Relaxed structures: Fm-3m Au(111) on P63mc ZnO(11-20)

4 cells of Au(111) on 1 of ZnO(11-20), with [1-21] along [0001]; the film is strained by +3.3% and −3.7% in the plane and +0.3% along its normal. The learned potential PET-MAD placed the film on the substrate, for up to three pairs of terminations. DFT then relaxed up to 6 Å on each side of the interface, with the rest of the substrate held and the rest of the film rigid, and the same atoms of each slab alone.

The strained slab of Fm-3m Au(111) alone (Au20), relaxed in r2SCAN+rVV10:
20
Lattice="5.2019 0 0 0 5.5981 0 0 0 23.04" pbc="T T F"
Au 3.103 0.679 6.766
Au 0.505 2.077 6.767
Au 3.106 3.478 6.766
Au 0.502 4.876 6.766
Au 1.433 0.682 9.169
Au 4.034 2.082 9.168
Au 1.433 3.482 9.168
Au 4.033 4.881 9.169
Au 4.95 0.686 11.522
Au 2.349 2.086 11.522
Au 4.95 3.485 11.522
Au 2.349 4.885 11.522
Au 3.23 0.683 13.898
Au 0.629 2.082 13.898
Au 3.23 3.482 13.898
Au 0.629 4.881 13.898
Au 1.515 0.683 16.334
Au 4.116 2.082 16.334
Au 1.515 3.482 16.334
Au 4.116 4.881 16.334
